Relaxed structures from a DFT study of interstitial Li at the quadruple Shockley stacking fault (4,4) on (0001) in SiC (P63mc); 4H polytype

They can include metastable forms, forms that only their symmetry keeps from distorting, and reference structures, such as a clean host or a free molecule. Many lattices were held, and may come from another functional. Learned potentials proposed many of the starting structures, and made any amorphous part.

A periodic cell with the fault and a point defect at one site (144 C, 1 Li and 144 Si atoms, charge +1), relaxed in r2SCAN:
289
Lattice="9.2277 -5.3276 0 0 10.6552 0 0 0 30.1986" pbc="T T T"
Si 9.226 -5.328 0.006
Si 4.613 -2.664 0.005
Si 7.689 -2.664 0.006
Si 3.075 0 0.006
Si 6.15 0 0.006
Si 9.227 0 0.005
Si 1.537 2.664 0.006
Si 4.613 2.664 0.006
Si 7.688 2.664 0.006
Si 3.075 5.328 0.006
Si 6.15 5.327 0.006
Si 1.537 7.992 0.006
C 9.226 -5.327 1.901
C 4.613 -2.664 1.9
C 7.689 -2.664 1.901
C 3.075 0 1.902
C 6.15 0 1.901
C 9.227 0 1.901
C 1.537 2.664 1.901
C 4.612 2.664 1.902
C 7.688 2.664 1.901
C 3.075 5.328 1.901
C 6.15 5.328 1.901
C 1.537 7.992 1.901
Si 6.151 -3.552 2.518
Si 9.226 -3.552 2.519
Si 1.537 -0.888 2.519
Si 4.613 -0.888 2.519
Si 7.689 -0.888 2.518
Si 3.075 1.776 2.52
Si 6.151 1.776 2.519
Si 9.226 1.776 2.518
Si 1.537 4.44 2.519
Si 4.613 4.44 2.519
Si 7.688 4.44 2.518
Si 3.075 7.104 2.518
C 6.151 -3.552 4.409
C 9.226 -3.552 4.411
C 1.537 -0.888 4.411
C 4.613 -0.888 4.411
C 7.689 -0.888 4.409
C 3.075 1.776 4.412
C 6.151 1.776 4.411
C 1.537 4.44 4.411
C 4.613 4.44 4.411
C 7.689 4.439 4.409
C -0.001 7.104 4.409
C 3.075 7.104 4.409
Si 3.075 -1.776 5.034
Si 6.153 -1.777 5.033
Si 9.226 -1.775 5.034
Si 1.537 0.888 5.034
Si 4.614 0.888 5.034
Si 7.691 0.887 5.033
Si 3.075 3.553 5.034
Si 6.152 3.552 5.034
Si 9.226 3.551 5.033
Si 1.537 6.218 5.033
Si 4.613 6.217 5.033
Si 7.687 6.215 5.033
C 3.076 -1.776 6.933
C 6.155 -1.777 6.931
C 1.536 0.887 6.936
C 4.615 0.887 6.936
C 7.693 0.886 6.931
C -0.001 3.552 6.933
C 3.076 3.554 6.936
C 6.152 3.552 6.933
C 9.225 3.55 6.931
C 1.538 6.219 6.931
C 4.614 6.219 6.931
C 7.687 6.214 6.931
Si 9.221 -3.553 7.542
Si 4.618 -0.893 7.542
Si 3.076 1.776 7.541
Si 6.158 1.775 7.542
Si 1.536 4.447 7.542
Si 4.616 4.447 7.542
Si 1.533 9.763 7.542
Si 6.152 -3.551 7.551
Si 7.69 -0.888 7.552
Si 7.69 4.44 7.552
Si 0 7.104 7.552
Si 3.076 7.104 7.552
C 6.152 -3.551 9.446
C 9.211 -3.555 9.437
C 4.626 -0.901 9.437
C 7.689 -0.887 9.447
C 3.077 1.776 9.442
C 6.17 1.773 9.437
C 7.691 4.441 9.447
C 1.533 4.457 9.437
C 4.62 4.457 9.437
C 0.001 7.104 9.446
C 3.077 7.103 9.447
C 1.527 9.754 9.438
Si 3.077 -0.069 10.024
Si 1.479 2.699 10.024
Si 4.675 2.699 10.024
Si 7.68 -2.661 10.074
Si 6.156 -0.001 10.073
Si 9.221 0.008 10.074
Si 7.701 2.667 10.074
Si 3.076 5.332 10.073
Si 6.16 5.336 10.074
Si 9.225 5.326 10.073
Si 1.536 7.981 10.074
Si 4.618 7.981 10.074
Li 3.079 1.778 11.332
C 4.617 -2.658 11.964
C 7.694 -2.668 11.964
C 3.077 -0.004 11.967
C 6.171 -0.009 11.965
C 1.535 2.667 11.967
C 4.62 2.667 11.967
C 7.688 2.66 11.964
C 0.007 5.328 11.964
C 3.077 5.348 11.965
C 6.148 5.328 11.964
C 9.212 5.318 11.965
C 1.537 7.997 11.964
Si 6.159 -1.784 12.6
Si 9.221 -1.771 12.601
Si 1.48 0.854 12.646
Si 4.675 0.854 12.646
Si 7.702 0.888 12.6
Si 9.223 3.544 12.6
Si 3.077 3.621 12.646
Si 6.161 3.557 12.601
Si 1.535 6.226 12.6
Si 4.62 6.226 12.6
Si 7.681 6.215 12.6
Si 3.077 8.871 12.601
C 7.69 -4.439 14.482
C 3.077 -1.774 14.482
C 6.154 -1.776 14.482
C 1.534 0.885 14.501
C 4.621 0.885 14.501
C 7.693 0.888 14.482
C 0.003 3.552 14.482
C 3.077 3.559 14.501
C 6.152 3.552 14.482
C 1.539 6.218 14.482
C 4.616 6.218 14.482
C 0 8.879 14.482
Si 6.153 -3.551 15.122
Si 9.22 -3.549 15.13
Si 4.617 -0.896 15.13
Si 7.691 -0.887 15.122
Si 3.077 1.776 15.126
Si 6.162 1.779 15.13
Si 1.533 4.447 15.13
Si 4.622 4.447 15.13
Si 7.691 4.441 15.122
Si 0.001 7.104 15.122
Si 3.077 7.104 15.122
Si 1.537 9.759 15.13
C 6.153 -3.551 17.008
C 1.539 -0.889 17.012
C 4.615 -0.889 17.012
C 7.691 -0.887 17.007
C 0 1.778 17.012
C 3.077 1.776 17.008
C 6.155 1.777 17.012
C 1.537 4.441 17.012
C 4.617 4.441 17.012
C 7.691 4.44 17.008
C 0.001 7.104 17.008
C 3.077 7.104 17.008
Si 7.69 -4.44 17.641
Si 3.077 -1.777 17.642
Si 6.154 -1.776 17.641
Si 1.538 0.888 17.64
Si 4.616 0.888 17.64
Si 7.692 0.888 17.641
Si 0 3.553 17.642
Si 3.077 3.553 17.64
Si 6.155 3.553 17.642
Si 1.539 6.217 17.641
Si 4.615 6.217 17.641
Si 0 8.879 17.641
C 7.69 -4.44 19.52
C 3.076 -1.776 19.521
C 6.153 -1.776 19.52
C 1.538 0.888 19.52
C 4.614 0.888 19.52
C 7.691 0.888 19.52
C 0 3.552 19.521
C 3.076 3.552 19.519
C 6.153 3.552 19.521
C 1.538 6.216 19.52
C 4.614 6.216 19.52
C 0 8.879 19.52
Si 4.615 -2.663 20.152
Si 7.69 -2.664 20.152
Si 0 0 20.151
Si 3.076 0 20.151
Si 6.153 0 20.151
Si 1.538 2.664 20.151
Si 4.614 2.664 20.151
Si 7.69 2.664 20.152
Si 0.001 5.328 20.152
Si 3.076 5.328 20.151
Si 6.152 5.328 20.152
Si 1.538 7.992 20.152
C 4.614 -2.664 22.034
C 7.689 -2.664 22.033
C 0 0 22.033
C 3.076 0 22.033
C 6.152 0 22.033
C 1.538 2.664 22.033
C 4.614 2.664 22.033
C 7.69 2.663 22.033
C 0 5.328 22.033
C 3.076 5.327 22.033
C 6.151 5.328 22.033
C 1.537 7.991 22.034
Si 6.152 -3.552 22.662
Si 1.538 -0.888 22.661
Si 4.614 -0.888 22.661
Si 7.69 -0.888 22.661
Si 0 1.776 22.661
Si 3.076 1.776 22.661
Si 6.151 1.776 22.661
Si 1.538 4.439 22.661
Si 4.614 4.44 22.661
Si 7.689 4.44 22.661
Si 0 7.103 22.662
Si 3.076 7.103 22.661
C 6.151 -3.552 24.545
C 1.537 -0.888 24.545
C 4.613 -0.888 24.545
C 7.689 -0.888 24.545
C -0.001 1.776 24.545
C 3.075 1.776 24.544
C 6.151 1.775 24.545
C 1.537 4.439 24.545
C 4.613 4.439 24.545
C 7.689 4.439 24.545
C -0.001 7.103 24.545
C 3.075 7.103 24.545
Si 7.689 -4.44 25.176
Si 3.075 -1.776 25.176
Si 6.151 -1.776 25.176
Si 1.537 0.888 25.176
Si 4.613 0.888 25.176
Si 7.689 0.888 25.176
Si -0.001 3.551 25.176
Si 3.075 3.551 25.176
Si 6.151 3.551 25.176
Si 1.537 6.215 25.176
Si 4.613 6.215 25.176
Si -0.001 8.879 25.176
C 7.688 -4.44 27.067
C 6.15 -1.776 27.067
C 9.226 -1.776 27.067
C 1.537 0.888 27.067
C 4.612 0.888 27.067
C 7.688 0.888 27.067
C 3.074 3.551 27.067
C 6.15 3.552 27.067
C 9.226 3.552 27.067
C 1.536 6.215 27.067
C 4.612 6.215 27.067
C 3.074 8.879 27.067
Si 6.15 -3.552 27.69
Si 9.226 -3.552 27.69
Si 1.536 -0.888 27.69
Si 4.612 -0.888 27.69
Si 7.688 -0.888 27.69
Si 3.074 1.776 27.69
Si 6.15 1.776 27.69
Si 9.226 1.776 27.69
Si 1.537 4.439 27.69
Si 4.612 4.439 27.69
Si 7.688 4.439 27.69
Si 3.074 7.103 27.69
C 6.151 -3.552 29.577
C 9.227 -3.552 29.577
C 1.537 -0.888 29.577
C 4.613 -0.888 29.577
C 7.688 -0.888 29.577
C 3.075 1.776 29.577
C 6.15 1.776 29.577
C 9.226 1.776 29.577
C 1.537 4.439 29.577
C 4.613 4.439 29.577
C 7.689 4.44 29.577
C 3.075 7.103 29.577
